Relaxed crystal structures

SmRh2Zn3 (P6/mmm), relaxed in r2SCAN+rVV10:
{"group": "P6/mmm", "cell": {"a": 5.285, "c": 4.113}, "sites": [["Sm", "1a", 0, 0, 0], ["Rh", "2c", "1/3", "2/3", 0], ["Zn", "3g", 0.5, 0, 0.5]]}

Y2Rh2Zn (Immm), relaxed in r2SCAN+rVV10:
{"group": "Immm", "cell": {"a": 4.092, "b": 5.84, "c": 8.184}, "sites": [["Y", "4i", 0, 0, 0.2977], ["Rh", "4g", 0, 0.2625, 0], ["Zn", "2b", 0, 0.5, 0.5]]}

Sc3Rh2In3 (P-62m), relaxed in r2SCAN+rVV10:
{"group": "P-62m", "cell": {"a": 7.375, "c": 3.311}, "sites": [["Sc", "3f", 0.4216, 0, 0], ["Rh", "2d", "1/3", "2/3", 0.5], ["In", "3g", 0.7647, 0, 0.5]]}

Sr2Rh3Zn (R-3m), relaxed in r2SCAN+rVV10:
{"group": "R-3m", "cell": {"a": 5.555, "c": 12.653}, "sites": [["Sr", "6c", 0, 0, 0.375], ["Rh", "9d", 0.5, 0, 0.5], ["Zn", "3a", 0, 0, 0]]}

HfRh4In3 (I4/mmm), relaxed in r2SCAN+rVV10:
{"group": "I4/mmm", "cell": {"a": 4.361, "c": 13.771}, "sites": [["Hf", "2a", 0, 0, 0], ["Rh", "8g", 0, 0.5, 0.1235], ["In", "2b", 0, 0, 0.5], ["In", "4e", 0, 0, 0.2506]]}

HfRh4In3 (P4/mmm), relaxed in r2SCAN+rVV10:
{"group": "P4/mmm", "cell": {"a": 4.379, "c": 6.83}, "sites": [["Hf", "1a", 0, 0, 0], ["In", "1c", 0.5, 0.5, 0], ["In", "1b", 0, 0, 0.5], ["In", "1d", 0.5, 0.5, 0.5], ["Rh", "4i", 0, 0.5, 0.247]]}
